Relaxed point defects in Sn2CdO5 (Cmcm)

Each is one defect in a periodic cell, named by the atoms that it adds and removes. Nearby atoms may have rearranged, and its site needn't be the most stable one. Unless it was free, the lattice is the bulk crystal's, which may come from another functional.

O in place of one Sn atom (Cd10O51Sn19, charge -2), loosely relaxed in r2SCAN:
80
Lattice="0 0 -10.6976 0 10.704 0 9.8262 5.352 0" pbc="T T T"
O 0.399 0.572 -10.217
O 2.037 2.279 -10.195
O 7.831 7.55 -10.216
O 9.8 12.711 -10.211
O 3.979 7.469 -10.054
O 5.847 12.819 -10.051
Sn 2.017 6.805 -10.003
Sn 5.973 6.855 -10.035
Sn 7.788 12.112 -10.012
Sn 3.865 12.224 -10.025
O 9.338 15.539 -9.746
O 5.861 4.904 -9.553
O 1.854 4.905 -9.523
O 7.953 10.214 -9.515
O 3.925 10.273 -9.526
Cd 1.776 3.236 -8.121
Cd 8.063 8.548 -8.123
O 7.907 12.901 -8.051
O 3.878 2.198 -7.972
Cd 5.854 3.375 -8.03
O 5.951 7.536 -7.98
O 1.915 7.573 -8.042
Cd 3.993 8.728 -8.023
Cd 0.003 8.809 -8.041
O 0.018 2.128 -7.646
O 1.989 4.774 -6.545
O 6.109 4.87 -6.505
O 7.811 10.109 -6.547
O 3.72 10.224 -6.496
O 0.018 10.181 -6.401
Sn 1.951 6.729 -6.092
Sn 7.873 12.066 -6.099
Sn 5.88 6.812 -6.033
O 3.885 7.419 -5.987
Sn 3.945 12.169 -6.032
O 5.942 12.764 -5.983
O 9.824 12.738 -5.942
Sn 0.002 1.42 -5.819
O 7.822 7.337 -5.661
O 2.002 1.978 -5.634
O 3.996 3.333 -4.87
O 1.948 8.61 -4.753
O 5.818 8.675 -4.838
O 7.872 13.956 -4.758
O -0.001 3.288 -4.667
Sn 1.984 3.887 -4.668
Sn 5.931 3.958 -4.686
Sn 7.838 9.228 -4.666
Sn 3.885 9.316 -4.674
Sn 9.818 14.569 -4.632
O 1.93 5.844 -4.246
O 5.645 5.885 -4.212
O 4.184 11.238 -4.205
O 7.922 11.186 -4.25
O 9.802 5.789 -3.984
O 2.068 3.207 -2.708
O 5.923 3.267 -2.714
Cd 2.034 7.306 -2.702
Cd 5.817 7.418 -2.695
O 7.757 8.528 -2.707
O 3.858 8.631 -2.677
Cd 7.744 12.631 -2.703
Cd 3.971 12.762 -2.693
O 9.822 13.767 -2.676
Cd 9.825 7.414 -2.497
O 6.01 5.917 -1.184
O 3.871 11.272 -1.159
O 2.251 5.907 -1.132
O 7.567 11.203 -1.134
O 0.327 0.366 -0.987
O 0.006 3.72 -1.014
O 3.997 3.383 -0.653
Sn 1.967 3.955 -0.682
Sn 5.901 3.997 -0.696
Sn 3.911 9.348 -0.662
Sn 7.867 9.258 -0.671
Sn 9.787 14.417 -0.745
O 5.826 8.716 -0.627
O 7.802 13.922 -0.63
O 1.962 8.652 -0.47

O in place of one Sn atom (Cd10O51Sn19, charge -1, atomic moments summing to 0.9 μB), loosely relaxed in r2SCAN:
80
Lattice="0 0 -10.6976 0 10.704 0 9.8262 5.352 0" pbc="T T T"
O 0.038 0.737 -10.338
O 2.017 2.206 -10.204
O 7.827 7.533 -10.233
O 3.974 7.465 -10.09
O 5.858 12.821 -10.09
O 9.811 12.783 -10.091
Sn 2.031 6.786 -9.979
Sn 5.957 6.856 -10.03
Sn 7.788 12.119 -9.983
Sn 3.877 12.214 -10.02
O 9.578 15.622 -9.706
O 1.896 4.877 -9.51
O 5.929 4.901 -9.55
O 7.908 10.211 -9.511
O 3.892 10.26 -9.533
Cd 1.772 3.212 -8.112
Cd 8.063 8.554 -8.117
O 3.888 2.183 -7.985
Cd 5.834 3.378 -8.023
O 5.95 7.525 -7.993
O 1.951 7.559 -8.033
Cd 0.009 8.704 -7.96
Cd 4.012 8.729 -8.02
O 7.881 12.904 -8.037
O 0.005 2.087 -7.694
O 2.005 4.767 -6.551
O 7.812 10.114 -6.553
O 6.091 4.865 -6.501
O 3.743 10.221 -6.5
O 0.008 10.175 -6.424
Sn 1.969 6.714 -6.085
Sn 7.862 12.062 -6.087
Sn 5.88 6.807 -6.03
O 3.892 7.412 -5.975
Sn 3.951 12.164 -6.028
O 5.941 12.764 -5.969
Sn 0.001 1.421 -5.851
O 0.001 7.37 -5.945
O 2.001 1.986 -5.679
O 7.825 7.341 -5.686
O 4.005 3.32 -4.852
O 1.949 8.606 -4.756
O 5.817 8.669 -4.838
O -0.001 3.29 -4.703
Sn 1.995 3.874 -4.684
Sn 5.937 3.957 -4.676
Sn 7.83 9.225 -4.684
Sn 3.887 9.314 -4.675
O 7.882 13.96 -4.746
Sn 0.001 9.223 -4.64
O 1.931 5.829 -4.247
O 5.685 5.882 -4.2
O 4.143 11.236 -4.197
O 7.911 11.179 -4.247
O 9.821 5.8 -4.008
O 2.058 3.213 -2.709
O 5.93 3.26 -2.689
Cd 2.068 7.294 -2.715
Cd 5.839 7.423 -2.694
O 0.015 8.423 -2.685
O 3.872 8.625 -2.673
O 7.766 8.554 -2.711
Cd 7.752 12.646 -2.716
Cd 3.966 12.77 -2.692
Cd 9.824 7.481 -2.588
O 5.961 5.922 -1.174
O 3.882 11.276 -1.16
O 2.115 5.909 -1.117
O 7.711 11.246 -1.123
O 0.197 0.398 -0.987
O 0.001 3.615 -0.946
Sn 9.814 14.348 -0.762
Sn 1.954 3.93 -0.669
Sn 5.891 3.996 -0.695
Sn 3.927 9.349 -0.676
Sn 7.871 9.272 -0.674
O 3.979 3.397 -0.625
O 5.844 8.743 -0.621
O 7.837 13.993 -0.575
O 1.965 8.671 -0.477

Cd in place of one O atom (Cd11O49Sn20, charge +2), relaxed in r2SCAN:
80
Lattice="0 0 -10.6976 0 10.704 0 9.8262 5.352 0" pbc="T T T"
O 9.825 12.725 -10.219
O 1.968 2.002 -10.128
Sn 1.937 6.733 -10.079
O 3.901 7.376 -10.102
O 7.86 7.358 -10.132
Sn 7.889 12.082 -10.078
O 5.928 12.73 -10.101
Sn 0.001 1.415 -9.996
Sn 5.896 6.765 -9.963
Sn 3.933 12.115 -9.962
O 5.524 4.811 -9.454
O 4.316 10.162 -9.453
O 9.807 15.509 -9.52
O 1.829 4.77 -9.446
O 8.01 10.12 -9.449
O 4.037 2.2 -8.025
Cd 0 3.945 -8.021
Cd 3.514 4.401 -8.02
O 1.869 7.353 -8.025
O 5.795 7.552 -8.025
Cd 3.612 8.644 -8.024
Cd 6.319 9.75 -8.027
O 7.958 12.699 -8.024
Cd 6.216 13.993 -8.024
Cd 9.824 13.981 -8.025
O 1.819 4.771 -6.603
O 5.514 4.812 -6.596
O 7.999 10.121 -6.599
O 4.31 10.162 -6.594
O 9.817 15.507 -6.532
Sn 5.895 6.766 -6.086
Sn 9.825 6.769 -6.063
Sn 3.931 12.114 -6.088
Sn 1.936 6.734 -5.971
Sn 7.888 12.082 -5.969
O 1.969 2.005 -5.922
O 3.9 7.377 -5.948
O 7.857 7.356 -5.914
O 5.926 12.729 -5.947
O 9.824 12.726 -5.83
O 3.928 3.223 -4.837
O 0.001 3.269 -4.77
O 1.982 8.625 -4.821
O 5.896 8.579 -4.832
O 7.841 13.976 -4.816
Sn 1.966 3.808 -4.681
Sn 5.861 3.864 -4.679
Sn 3.962 9.218 -4.678
Sn 7.86 9.16 -4.679
Sn 9.825 14.623 -4.654
O 5.972 5.802 -4.274
O 3.849 11.155 -4.272
O 0.006 0.501 -4.228
O 2.039 5.757 -4.207
O 7.792 11.109 -4.204
Cd 0.003 1.972 -2.678
O 1.999 3.127 -2.674
Cd 1.982 7.304 -2.676
Cd 5.905 7.25 -2.677
O 0.002 8.497 -2.676
O 3.961 8.495 -2.674
O 7.829 8.474 -2.675
Cd 3.919 12.603 -2.676
Cd 7.841 12.658 -2.675
O 5.861 13.849 -2.675
O 0.005 0.496 -1.129
O 2.034 5.758 -1.145
O 5.971 5.804 -1.08
O 7.782 11.109 -1.146
O 3.859 11.155 -1.078
Sn 1.967 3.809 -0.669
Sn 5.863 3.865 -0.673
Sn 3.964 9.217 -0.672
Sn 7.862 9.16 -0.673
Sn 9.824 14.619 -0.698
O 0.002 3.265 -0.581
O 3.929 3.225 -0.509
O 1.984 8.627 -0.528
O 5.899 8.576 -0.515
O 7.842 13.974 -0.539

Cd in place of one O atom (Cd11O49Sn20, charge +4), loosely relaxed in r2SCAN:
80
Lattice="0 0 -10.6976 0 10.704 0 9.8262 5.352 0" pbc="T T T"
Sn 9.825 6.663 -10.269
O -0.001 7.355 -10.217
Sn 1.965 6.766 -10.088
O 3.931 7.385 -10.089
Sn 7.86 12.12 -10.087
O 5.895 12.741 -10.088
O 1.875 2.012 -10.046
O 7.949 7.368 -10.041
Sn 5.939 6.748 -9.938
Sn 3.888 12.101 -9.936
O 9.816 15.5 -9.591
O 1.789 4.809 -9.438
O 5.476 4.81 -9.449
O 4.351 10.163 -9.449
O 8.04 10.162 -9.439
O 3.985 2.205 -8.024
Cd 3.514 4.43 -8.024
Cd 0.002 4.659 -8.025
O 1.857 7.371 -8.024
O 5.838 7.555 -8.025
Cd 3.635 8.638 -8.024
Cd 0.002 8.689 -8.025
Cd 6.319 9.773 -8.025
O 7.971 12.725 -8.024
Cd 6.19 13.987 -8.025
O 1.788 4.808 -6.61
O 5.475 4.811 -6.601
O 4.349 10.163 -6.599
O 8.039 10.162 -6.61
O 0.001 10.148 -6.458
Sn 5.939 6.747 -6.112
Sn 3.888 12.102 -6.113
O 1.875 2.01 -5.998
Sn 1.966 6.766 -5.96
O 3.932 7.385 -5.96
O 7.949 7.369 -6.011
Sn 7.86 12.12 -5.962
O 5.895 12.741 -5.962
Sn 9.823 6.662 -5.779
O 0 7.354 -5.831
O 3.881 3.197 -4.882
O 5.949 8.546 -4.88
O 2.009 8.602 -4.8
O 7.819 13.953 -4.797
O -0.001 3.235 -4.728
Sn 1.958 3.831 -4.69
Sn 5.825 3.861 -4.689
Sn 4.002 9.211 -4.69
Sn 7.869 9.187 -4.689
Sn 0 9.154 -4.602
O 6.076 5.795 -4.303
O 3.759 11.147 -4.304
O 2.088 5.759 -4.218
O 7.734 11.114 -4.219
O 9.814 5.712 -4.042
Cd 0 2.026 -2.676
O 1.998 3.139 -2.676
O 5.787 3.155 -2.676
Cd 5.943 7.211 -2.676
Cd 2.072 7.282 -2.675
O 0.003 8.336 -2.677
O 4.04 8.505 -2.676
O 7.831 8.494 -2.676
Cd 3.887 12.561 -2.676
Cd 7.759 12.635 -2.676
O 0.007 0.359 -1.308
O 2.082 5.759 -1.133
O 7.73 11.113 -1.132
O 6.073 5.795 -1.049
O 3.755 11.147 -1.048
Sn 1.958 3.83 -0.661
Sn 5.825 3.86 -0.663
Sn 0 9.152 -0.75
Sn 4.002 9.211 -0.661
Sn 7.868 9.185 -0.662
O 0 3.235 -0.623
O 7.818 13.951 -0.558
O 3.88 3.196 -0.47
O 5.948 8.546 -0.47
O 2.008 8.602 -0.549

Cd in place of one O atom (Cd11O49Sn20, charge +3, atomic moments summing to 0.7 μB), loosely relaxed in r2SCAN:
80
Lattice="0 0 -10.6976 0 10.704 0 9.8262 5.352 0" pbc="T T T"
Sn 0.002 1.326 -10.222
O -0.001 7.354 -10.212
Sn 1.963 6.762 -10.086
O 3.929 7.382 -10.099
Sn 7.864 12.114 -10.087
O 5.899 12.735 -10.101
O 1.895 2.014 -10.037
O 7.933 7.367 -10.05
Sn 5.934 6.748 -9.942
Sn 3.897 12.102 -9.94
O 9.801 15.496 -9.581
O 5.49 4.806 -9.456
O 4.345 10.16 -9.451
O 1.795 4.804 -9.439
O 8.038 10.156 -9.441
O 4.01 2.207 -8.024
Cd 3.506 4.416 -8.021
O 1.862 7.369 -8.024
O 5.823 7.556 -8.025
Cd 3.637 8.635 -8.024
Cd 0.002 8.674 -8.025
Cd 6.319 9.769 -8.028
Cd 9.825 9.933 -8.024
O 7.964 12.719 -8.025
Cd 6.197 13.992 -8.024
O 1.787 4.804 -6.608
O 5.479 4.807 -6.596
O 4.339 10.16 -6.594
O 8.028 10.156 -6.609
O 9.813 15.496 -6.469
Sn 5.932 6.748 -6.108
Sn 3.893 12.102 -6.109
O 1.891 2.016 -6.012
Sn 1.962 6.763 -5.963
O 3.928 7.383 -5.951
O 7.931 7.368 -6.002
Sn 7.862 12.115 -5.963
O 5.897 12.736 -5.949
Sn 9.825 6.677 -5.828
O 9.825 12.708 -5.84
O 3.882 3.2 -4.87
O 5.942 8.552 -4.864
O 2.004 8.606 -4.803
O 7.822 13.956 -4.796
O 0 3.236 -4.737
Sn 1.956 3.83 -4.689
Sn 5.828 3.859 -4.686
Sn 3.996 9.212 -4.687
Sn 7.868 9.183 -4.69
Sn -0.001 9.168 -4.61
O 6.063 5.796 -4.296
O 3.762 11.149 -4.296
O 2.077 5.762 -4.215
O 7.755 11.114 -4.214
O 0.007 0.382 -4.073
O 1.991 3.14 -2.675
Cd 5.938 7.221 -2.677
Cd 2.058 7.288 -2.675
Cd 9.824 7.371 -2.675
O 0.003 8.36 -2.676
O 4.026 8.503 -2.675
O 7.836 8.492 -2.675
Cd 3.885 12.571 -2.676
Cd 7.768 12.64 -2.676
O 5.796 13.854 -2.676
O 0.023 0.381 -1.277
O 2.073 5.762 -1.137
O 6.062 5.796 -1.059
O 3.768 11.149 -1.055
O 7.75 11.113 -1.137
Sn 1.958 3.83 -0.661
Sn 5.829 3.858 -0.667
Sn 0 9.165 -0.742
Sn 3.998 9.211 -0.664
Sn 7.87 9.182 -0.663
O 0.002 3.235 -0.613
O 7.823 13.954 -0.558
O 3.884 3.2 -0.482
O 2.004 8.607 -0.543
O 5.943 8.552 -0.483

Cd in place of one Sn atom (Cd11O50Sn19, charge -2), loosely relaxed in r2SCAN:
80
Lattice="0 0 -10.6976 0 10.704 0 9.8262 5.352 0" pbc="T T T"
O -0.001 7.254 -10.344
O 2.041 2.189 -10.166
O 7.781 7.546 -10.163
O 3.945 7.451 -10.064
O 5.878 12.802 -10.065
Sn 1.982 6.779 -10.042
Sn 5.905 6.831 -10.02
Sn 7.843 12.132 -10.041
Sn 3.919 12.181 -10.02
Cd 9.822 6.688 -9.931
O 1.909 4.861 -9.543
O 5.925 4.882 -9.54
O 0.042 9.938 -9.547
O 3.924 10.234 -9.54
O 7.927 10.215 -9.543
Cd 1.9 3.301 -8.054
Cd 7.924 8.655 -8.053
O 3.92 2.173 -7.99
Cd 5.908 3.343 -8.03
O 1.953 7.459 -8.03
O 5.904 7.525 -7.989
Cd 0 8.645 -7.959
Cd 3.915 8.695 -8.03
O 7.872 12.815 -8.029
O 9.824 7.563 -7.788
O 2.026 4.802 -6.507
O 5.989 4.854 -6.505
O 3.827 10.207 -6.506
O 7.79 10.155 -6.506
O 9.811 15.535 -6.445
Sn 1.963 6.747 -6.046
Sn 5.885 6.802 -6.031
Sn 7.864 12.1 -6.046
Sn 3.942 12.153 -6.032
Sn 0.001 1.432 -5.944
O 0 7.375 -5.922
O 3.908 7.414 -5.937
O 5.918 12.766 -5.937
O 1.994 2.036 -5.787
O 7.834 7.384 -5.78
O 3.974 3.313 -4.813
O 1.957 8.629 -4.795
O 5.852 8.665 -4.814
O 7.87 13.982 -4.79
O 0 3.31 -4.745
Sn 1.979 3.899 -4.658
Sn 5.92 3.941 -4.672
Sn 3.905 9.295 -4.674
Sn 7.846 9.251 -4.657
Sn 0.001 9.271 -4.626
O 1.934 5.851 -4.208
O 5.777 5.879 -4.2
O 4.06 11.231 -4.201
O 7.903 11.203 -4.207
O 0.024 0.508 -4.134
O 2.037 3.196 -2.7
O 5.932 3.246 -2.695
Cd 1.982 7.342 -2.674
Cd 5.851 7.402 -2.682
O 0.003 8.452 -2.702
O 3.898 8.601 -2.698
O 7.791 8.552 -2.7
Cd 7.848 12.695 -2.672
Cd 3.978 12.753 -2.683
Cd 0.001 2.03 -2.584
O 9.772 5.732 -1.277
O 2.244 5.853 -1.163
O 5.888 5.901 -1.159
O 7.573 11.206 -1.162
O 3.908 11.253 -1.16
O 0 3.522 -0.824
Sn 1.975 3.924 -0.688
Sn 5.917 3.967 -0.685
Sn 0.001 9.233 -0.694
Sn 3.911 9.32 -0.686
Sn 7.851 9.278 -0.687
O 3.99 3.335 -0.609
O 2 8.598 -0.588
O 5.837 8.687 -0.611
O 7.83 13.95 -0.579

Cd in place of one Sn atom (Cd11O50Sn19, charge -1, atomic moments summing to 0.9 μB), loosely relaxed in r2SCAN:
80
Lattice="0 0 -10.6976 0 10.704 0 9.8262 5.352 0" pbc="T T T"
O 0 7.308 -10.25
O 2.04 2.18 -10.161
O 7.783 7.534 -10.161
O 3.943 7.445 -10.077
O 5.882 12.797 -10.079
Sn 1.99 6.769 -10.028
Sn 5.902 6.826 -10.02
Sn 7.835 12.121 -10.027
Sn 3.922 12.178 -10.02
Cd 9.822 6.738 -9.915
O 0.032 9.994 -9.595
O 1.885 4.852 -9.541
O 5.925 4.877 -9.545
O 3.925 10.229 -9.546
O 7.954 10.205 -9.542
O 3.922 2.166 -7.992
Cd 1.914 3.299 -8.046
Cd 5.893 3.347 -8.03
O 1.945 7.491 -8.035
O 5.903 7.519 -7.992
Cd 0 8.669 -7.976
Cd 3.931 8.7 -8.03
Cd 7.91 8.654 -8.046
O 7.879 12.844 -8.035
O 9.824 7.542 -7.805
O 2.015 4.807 -6.509
O 5.999 4.855 -6.506
O 3.816 10.206 -6.506
O 7.802 10.16 -6.509
O 9.818 15.551 -6.454
Sn 1.963 6.753 -6.054
Sn 7.863 12.106 -6.053
Sn 5.885 6.8 -6.032
Sn 3.941 12.15 -6.032
Sn 0 1.444 -5.936
O -0.001 7.405 -5.95
O 3.906 7.416 -5.937
O 5.92 12.768 -5.937
O 1.986 2.034 -5.789
O 7.841 7.385 -5.786
O 3.97 3.313 -4.816
O 1.953 8.63 -4.787
O 5.856 8.665 -4.818
O 7.872 13.982 -4.784
O -0.001 3.292 -4.737
Sn 1.98 3.903 -4.659
Sn 5.917 3.945 -4.674
Sn 3.908 9.297 -4.675
Sn 7.844 9.255 -4.659
Sn 0 9.25 -4.645
O 1.91 5.854 -4.217
O 5.778 5.881 -4.2
O 4.058 11.233 -4.2
O 7.925 11.207 -4.217
O 0.008 0.486 -4.104
O 2.027 3.193 -2.7
O 5.929 3.248 -2.694
Cd 2.007 7.337 -2.685
Cd 5.852 7.402 -2.683
O 0.002 8.467 -2.697
O 7.8 8.548 -2.7
O 3.901 8.601 -2.697
Cd 7.821 12.689 -2.684
Cd 3.978 12.753 -2.684
Cd 0.001 2.042 -2.607
O 9.796 5.727 -1.212
O 2.178 5.854 -1.159
O 5.911 5.9 -1.161
O 7.637 11.208 -1.158
O 3.89 11.252 -1.162
O 0 3.438 -0.808
Sn 1.971 3.916 -0.686
Sn 5.909 3.966 -0.688
Sn 0.002 9.149 -0.711
Sn 3.918 9.318 -0.689
Sn 7.855 9.271 -0.686
O 3.981 3.337 -0.606
O 1.992 8.599 -0.588
O 5.845 8.689 -0.608
O 7.838 13.953 -0.58

Sn in place of one O atom (Cd10O49Sn21, charge +2), loosely relaxed in r2SCAN:
80
Lattice="0 0 -10.6976 0 10.704 0 9.8262 5.352 0" pbc="T T T"
O 1.963 2.087 -10.18
O 3.973 7.418 -10.159
O 7.876 7.432 -10.206
O 5.93 12.763 -10.163
Sn 0.012 1.491 -10.067
O 9.819 12.774 -10.128
Sn 1.977 6.822 -10
Sn 5.93 6.822 -10.032
Sn 7.882 12.079 -10.036
Sn 3.942 12.164 -10.017
O 1.843 4.88 -9.563
O 5.821 4.883 -9.636
O 7.792 10.142 -9.625
O 4.02 10.225 -9.53
O 9.812 15.613 -9.539
O 3.961 2.209 -8.062
Cd 2.037 3.391 -8.067
Cd 5.967 3.353 -8.07
O 9.793 7.602 -8.116
Cd 7.798 8.74 -8.063
O 5.948 7.477 -8.033
O 1.947 7.565 -8.035
Cd 3.951 8.674 -8.045
O 7.884 12.804 -8.026
Cd 9.79 14.112 -7.967
O 5.939 4.844 -6.504
O 1.76 4.852 -6.524
O 4.08 10.199 -6.548
O 7.956 10.077 -6.44
O 9.777 15.68 -6.296
Sn 0.008 1.592 -6.206
Sn 1.969 6.794 -6.08
Sn 5.891 6.785 -6.051
Sn 3.929 12.14 -6.111
O 1.962 2.086 -5.982
O 3.954 7.393 -5.955
Sn 7.863 12.034 -6.039
O 5.908 12.713 -5.935
O 9.805 12.777 -5.913
O 7.863 7.34 -5.781
O 3.936 3.308 -4.905
O 1.97 8.644 -4.886
O 7.843 13.908 -4.769
O 0.041 3.141 -4.653
Sn 5.885 3.837 -4.744
Sn 2.003 3.968 -4.706
O 5.848 8.593 -4.697
Sn 3.896 9.331 -4.719
Sn 7.838 9.173 -4.594
Sn 9.819 14.515 -4.647
O 3.729 11.269 -4.262
O 2.104 5.902 -4.232
O 7.856 11.121 -4.161
O 5.977 5.827 -4.127
Sn 7.815 5.845 -2.807
Cd 0.431 2.01 -2.695
O 5.906 3.231 -2.703
O 2.136 3.317 -2.701
Cd 5.32 7.344 -2.666
Cd 1.897 7.368 -2.688
O 7.834 8.139 -2.688
O 3.724 8.729 -2.683
Cd 4.007 12.708 -2.709
Cd 7.85 12.686 -2.685
O 0.009 8.568 -2.633
O 6.295 5.825 -1.316
O 9.689 5.856 -1.243
O 7.93 11.158 -1.21
O 3.866 11.268 -1.152
O 2.151 5.927 -1.149
Sn 7.858 9.213 -0.763
O 0.036 3.279 -0.706
Sn 5.905 3.86 -0.685
Sn 2.007 3.991 -0.689
O 5.865 8.597 -0.694
Sn 3.908 9.338 -0.656
Sn 0.013 9.234 -0.611
O 7.871 13.982 -0.595
O 3.948 3.32 -0.541
O 1.968 8.684 -0.473

Sn in place of one O atom (Cd10O49Sn21, charge +4), loosely relaxed in r2SCAN:
80
Lattice="0 0 -10.6976 0 10.704 0 9.8262 5.352 0" pbc="T T T"
Sn 0.001 1.337 -10.22
O 0.001 7.384 -10.213
O 1.902 2.02 -10.069
Sn 1.945 6.768 -10.066
O 3.918 7.391 -10.086
O 7.926 7.376 -10.064
Sn 7.882 12.125 -10.067
O 5.909 12.744 -10.087
Sn 5.921 6.757 -9.939
Sn 3.907 12.109 -9.944
O 0 10.162 -9.578
O 5.46 4.821 -9.452
O 1.684 4.802 -9.402
O 4.369 10.173 -9.448
O 8.139 10.159 -9.402
O 3.989 2.222 -8.025
Cd 3.481 4.426 -8.022
O 1.869 7.391 -8.024
O 5.842 7.573 -8.024
Cd 0.002 8.694 -8.024
Cd 3.641 8.655 -8.023
Sn 9.816 9.404 -8.02
Cd 6.332 9.789 -8.027
O 7.956 12.747 -8.024
Cd 6.187 14.015 -8.024
O 1.68 4.804 -6.645
O 5.451 4.822 -6.597
O 4.367 10.174 -6.599
O 8.135 10.16 -6.646
O -0.001 10.163 -6.472
Sn 5.92 6.758 -6.109
Sn 3.905 12.11 -6.107
O 1.901 2.026 -5.987
Sn 1.944 6.77 -5.981
O 3.917 7.392 -5.961
O 7.925 7.374 -5.981
Sn 7.881 12.127 -5.981
O 5.907 12.745 -5.962
Sn 0.001 1.339 -5.832
O 0 7.384 -5.836
O 3.887 3.21 -4.876
O 5.939 8.563 -4.88
O 2.004 8.602 -4.796
O 7.824 13.961 -4.801
Sn 1.957 3.823 -4.68
Sn 5.833 3.864 -4.686
O 9.825 8.593 -4.729
Sn 3.992 9.216 -4.686
Sn 7.867 9.179 -4.684
Sn 0.001 9.182 -4.607
O 6.067 5.8 -4.303
O 3.759 11.152 -4.302
O 2.096 5.756 -4.244
O 7.734 11.113 -4.244
O 0.007 0.394 -4.079
O 1.997 3.143 -2.675
Cd 5.936 7.213 -2.676
Cd 2.059 7.27 -2.674
Cd 9.822 7.368 -2.677
O 0.001 8.359 -2.676
O 4.032 8.499 -2.676
O 7.827 8.501 -2.675
Cd 3.893 12.566 -2.676
Cd 7.768 12.626 -2.675
O 5.799 13.854 -2.676
O 0.001 0.392 -1.276
O 2.094 5.755 -1.105
O 7.731 11.112 -1.106
O 3.768 11.15 -1.052
O 6.065 5.801 -1.049
Sn 1.958 3.821 -0.668
Sn 5.835 3.864 -0.665
Sn 0.002 9.181 -0.745
Sn 3.993 9.215 -0.664
Sn 7.868 9.179 -0.666
O 2.004 8.602 -0.556
O 9.825 8.59 -0.623
O 7.825 13.958 -0.553
O 3.889 3.21 -0.474
O 5.94 8.563 -0.467

Sn in place of one O atom (Cd10O49Sn21, charge +6), loosely relaxed in r2SCAN:
80
Lattice="0 0 -10.6976 0 10.704 0 9.8262 5.352 0" pbc="T T T"
O 9.824 12.733 -10.193
O 1.951 2.041 -10.109
Sn 1.951 6.794 -10.058
O 7.878 7.383 -10.122
Sn 7.873 12.144 -10.059
Sn 0.001 1.396 -9.995
O 3.93 7.421 -10.038
O 5.895 12.777 -10.041
Sn 5.92 6.766 -9.919
Sn 3.906 12.121 -9.921
O 9.783 15.519 -9.508
O 5.39 4.841 -9.419
O 4.418 10.196 -9.421
O 1.571 4.81 -9.321
O 8.243 10.158 -9.316
O 3.926 2.251 -7.962
Cd 3.48 4.458 -8.025
O 1.894 7.357 -8.01
O 5.906 7.602 -7.963
O 9.823 7.666 -8.022
Cd 3.641 8.687 -8.006
Sn 9.825 9.668 -8.011
Cd 6.335 9.818 -8.006
O 7.931 12.704 -8.009
Cd 6.19 14.041 -8.009
Cd 9.825 13.98 -8.048
O 1.541 4.804 -6.607
O 5.508 4.848 -6.562
O 4.352 10.203 -6.566
O 8.299 10.158 -6.6
O 0.051 10.091 -6.518
Sn 9.823 6.657 -6.172
Sn 5.902 6.797 -6.066
Sn 3.93 12.15 -6.069
Sn 1.922 6.816 -5.963
Sn 7.907 12.173 -5.961
O 3.889 7.398 -5.945
O 5.94 12.75 -5.938
O 0.002 7.414 -5.825
O 8.039 7.543 -5.75
O 1.776 2.186 -5.736
O 3.968 3.254 -4.874
O 5.86 8.604 -4.866
O 1.973 8.621 -4.763
O 7.862 13.983 -4.773
Sn 5.907 3.907 -4.655
Sn 3.924 9.256 -4.654
Sn 2.098 3.863 -4.621
Sn 7.729 9.216 -4.618
Sn 0.005 9.276 -4.582
O 6.103 5.856 -4.275
O 9.794 5.887 -4.27
O 3.703 11.205 -4.286
O 2.048 5.781 -4.226
O 7.77 11.136 -4.226
O 1.895 3.15 -2.721
Cd 9.825 7.235 -2.668
O 3.991 8.516 -2.67
O 7.934 8.503 -2.719
O 5.834 13.863 -2.675
Cd 5.889 7.225 -2.628
Cd 2.014 7.301 -2.617
O 0.003 8.46 -2.645
Cd 3.936 12.573 -2.637
Cd 7.815 12.652 -2.617
O 0.043 0.472 -1.126
O 2.123 5.725 -1.051
O 7.705 11.072 -1.051
O 6.043 5.804 -1.026
O 3.789 11.16 -1.029
Sn 1.939 3.783 -0.657
Sn 5.83 3.879 -0.653
Sn 7.885 9.131 -0.65
Sn 9.823 14.608 -0.68
O 0 3.243 -0.557
Sn 3.994 9.233 -0.648
O 3.893 3.215 -0.539
O 2.001 8.612 -0.517
O 5.931 8.566 -0.533
O 7.822 13.956 -0.535
